Relaxed structures: Pm-3m NbRh3(110) on Fm-3m CdF2(110)

1 cell of NbRh3(110) on 1 of CdF2(110), with [001] along [1-10]; the film is strained by −1.5% and −1.5% in the plane and +1.2% along its normal. The learned potential PET-MAD placed the film on the substrate, for up to three pairs of terminations. DFT then relaxed up to 6 Å on each side of the interface, with the rest of the substrate held and the rest of the film rigid, and the same atoms of each slab alone.

The interface (10 Cd, 20 F, 5 Nb and 15 Rh atoms), relaxed in r2SCAN+rVV10:
50
Lattice="3.8031 0 0 0 5.3784 0 0 0 44.8" pbc="T T F"
F 0.003 1.417 6.779
F 3.801 3.964 6.772
Cd 1.903 2.69 6.969
Cd 3.802 5.378 8.619
F 1.902 1.318 8.751
F 1.9 4.059 8.755
F 3.802 1.342 10.6
Cd 1.901 2.689 10.635
F 3.801 4.034 10.599
Cd 0 0 12.501
F 1.902 1.345 12.501
F 1.902 4.034 12.501
F 0 1.345 14.402
Cd 1.902 2.689 14.402
F 0 4.034 14.402
Cd 0 0 16.304
F 1.902 1.345 16.304
F 1.902 4.034 16.304
F 0 1.345 18.206
Cd 1.902 2.689 18.206
F 0 4.034 18.206
Cd 3.803 0.001 20.127
F 1.901 1.338 20.093
F 1.901 4.045 20.089
Cd 1.901 2.693 21.916
F 0 1.316 22.048
F 3.803 4.061 22.043
F 1.903 1.533 23.884
F 1.904 3.874 23.877
Cd 0.002 0.008 24.085
Nb 1.904 2.708 25.733
Rh 1.904 0.019 26.084
Rh 0.003 1.422 27.071
Rh 0.003 3.992 27.067
Rh 1.904 2.708 28.531
Nb 1.904 0.018 28.571
Rh 0.003 1.369 29.914
Rh 0.003 4.047 29.914
Rh 1.904 0.019 31.288
Nb 1.904 2.708 31.288
Rh 0.002 1.363 32.67
Rh 0.003 4.052 32.668
Rh 1.905 2.708 34.015
Nb 1.904 0.02 34.051
Rh 0.003 1.365 35.388
Rh 0.003 4.049 35.389
Rh 1.905 0.019 36.719
Nb 1.904 2.708 36.832
Rh 0.005 1.375 38.034
Rh 0.004 4.034 38.035

The strained slab of Pm-3m NbRh3(110) alone (5 Nb and 15 Rh atoms), relaxed in r2SCAN+rVV10:
20
Lattice="3.8031 0 0 0 5.3784 0 0 0 25.6" pbc="T T F"
Rh 1.902 0.022 6.696
Nb 1.902 2.711 6.816
Rh 0.001 1.367 7.907
Rh 0.001 4.055 7.906
Rh 1.902 2.711 9.337
Nb 1.902 0.022 9.379
Rh 0.001 1.374 10.75
Rh 0.001 4.048 10.75
Rh 1.902 0.022 12.131
Nb 1.902 2.711 12.13
Rh 0 1.367 13.513
Rh 0.001 4.056 13.511
Nb 1.902 0.023 14.894
Rh 1.903 2.712 14.858
Rh 0.002 1.369 16.231
Rh 0.001 4.053 16.232
Rh 1.903 0.023 17.562
Nb 1.902 2.712 17.675
Rh 0.004 1.379 18.877
Rh 0.002 4.037 18.878

The interface (10 Cd, 20 F, 5 Nb and 15 Rh atoms), relaxed in r2SCAN+rVV10:
50
Lattice="3.8031 0 0 0 5.3784 0 0 0 44.8" pbc="T T F"
F 0.003 1.417 6.704
F 3.801 3.964 6.698
Cd 1.903 2.69 6.895
Cd 3.802 5.378 8.545
F 1.902 1.318 8.677
F 1.9 4.059 8.681
F 3.802 1.342 10.526
F 3.801 4.034 10.525
Cd 1.901 2.689 10.561
Cd 0 0 12.427
F 1.902 1.345 12.427
F 1.902 4.034 12.427
F 0 1.345 14.328
Cd 1.902 2.689 14.328
F 0 4.034 14.328
Cd 0 0 16.23
F 1.902 1.345 16.23
F 1.902 4.034 16.23
F 0 1.345 18.131
Cd 1.902 2.689 18.131
F 0 4.034 18.131
Cd 0 0.001 20.039
F 1.901 1.342 20.016
F 1.901 4.038 20.015
F 0.002 1.329 21.938
Cd 1.904 2.691 21.878
F 0.002 4.052 21.938
F 1.901 1.383 23.742
F 1.901 4 23.742
Cd 0.019 0.002 23.904
Rh 2.017 1.356 25.91
Rh 2.017 4.03 25.91
Nb 0.118 0.004 27.13
Rh 0.113 2.693 27.27
Rh 2.017 1.344 28.574
Rh 2.017 4.043 28.574
Rh 0.117 0.004 29.943
Nb 0.116 2.693 29.924
Rh 2.017 1.348 31.313
Rh 2.018 4.037 31.311
Nb 0.116 0.004 32.694
Rh 0.116 2.693 32.694
Rh 2.018 1.345 34.069
Rh 2.017 4.035 34.071
Nb 0.116 2.693 35.446
Rh 0.116 0 35.47
Rh 2.017 1.332 36.883
Rh 2.018 4.045 36.882
Nb 0.116 0.001 38.025
Rh 0.114 2.686 38.1

The strained slab of Pm-3m NbRh3(110) alone (5 Nb and 15 Rh atoms), relaxed in r2SCAN+rVV10:
20
Lattice="3.8031 0 0 0 5.3784 0 0 0 25.6" pbc="T T F"
Rh 2.025 1.334 6.703
Rh 2.025 4.06 6.702
Nb 0.123 0.008 7.917
Rh 0.123 2.697 8.032
Rh 2.024 1.351 9.368
Rh 2.025 4.042 9.368
Rh 0.123 0.008 10.726
Nb 0.123 2.697 10.713
Rh 2.024 1.352 12.09
Rh 2.025 4.041 12.088
Nb 0.123 0.007 13.47
Rh 0.123 2.697 13.471
Rh 2.025 1.349 14.846
Rh 2.024 4.039 14.848
Rh 0.122 0.004 16.246
Nb 0.122 2.696 16.223
Rh 2.023 1.335 17.66
Rh 2.024 4.049 17.659
Nb 0.123 0.005 18.801
Rh 0.121 2.69 18.876

The interface (10 Cd, 20 F, 5 Nb and 15 Rh atoms), relaxed in r2SCAN+rVV10:
50
Lattice="3.8031 0 0 0 5.3784 0 0 0 46.08" pbc="T T F"
F 0.003 1.417 7.13
F 3.801 3.964 7.124
Cd 1.903 2.69 7.321
Cd 3.802 5.378 8.971
F 1.902 1.318 9.103
F 1.9 4.059 9.106
F 3.802 1.342 10.951
Cd 1.901 2.689 10.987
F 3.801 4.034 10.951
Cd 0 0 12.852
F 1.902 1.345 12.852
F 1.902 4.034 12.852
F 0 1.345 14.754
Cd 1.902 2.689 14.754
F 0 4.034 14.754
Cd 0 0 16.655
F 1.902 1.345 16.655
F 1.902 4.034 16.655
F 0 1.345 18.557
Cd 1.902 2.689 18.557
F 0 4.034 18.557
F 1.902 4.075 20.384
F 1.903 1.349 20.507
Cd 0.001 5.37 20.486
F 3.802 3.858 22.193
Cd 1.902 2.711 22.287
F 0.003 1.236 22.578
F 1.898 4.446 23.817
Cd 0 0.06 24.528
F 1.906 1.794 24.514
Rh 0.034 2.899 25.507
Nb 1.942 1.705 26.71
Rh 1.945 4.45 26.763
Rh 0.042 0.417 28.087
Rh 0.041 3.106 28.103
Nb 1.944 4.479 29.442
Rh 1.943 1.786 29.471
Rh 0.042 0.448 30.833
Rh 0.042 3.132 30.855
Nb 1.943 1.795 32.216
Rh 1.943 4.485 32.216
Rh 0.041 0.454 33.571
Rh 0.042 3.139 33.58
Rh 1.943 1.788 34.954
Nb 1.943 4.482 34.977
Rh 0.042 0.417 36.302
Rh 0.043 3.12 36.323
Nb 1.942 1.709 37.68
Rh 1.944 4.475 37.654
Rh 0.044 2.808 38.907

The strained slab of Pm-3m NbRh3(110) alone (5 Nb and 15 Rh atoms), relaxed in r2SCAN+rVV10:
20
Lattice="3.8031 0 0 0 5.3784 0 0 0 26.88" pbc="T T F"
Rh 0.043 2.856 6.732
Nb 1.943 1.709 7.959
Rh 1.943 4.485 7.994
Rh 0.041 0.426 9.336
Rh 0.042 3.135 9.321
Rh 1.943 1.787 10.687
Nb 1.943 4.483 10.675
Rh 0.042 0.466 12.076
Rh 0.042 3.146 12.08
Nb 1.943 1.808 13.443
Rh 1.943 4.497 13.444
Rh 0.041 0.466 14.798
Rh 0.042 3.151 14.807
Rh 1.943 1.801 16.182
Nb 1.943 4.495 16.204
Rh 0.042 0.43 17.529
Rh 0.042 3.133 17.55
Nb 1.942 1.722 18.908
Rh 1.944 4.487 18.882
Rh 0.044 2.821 20.135
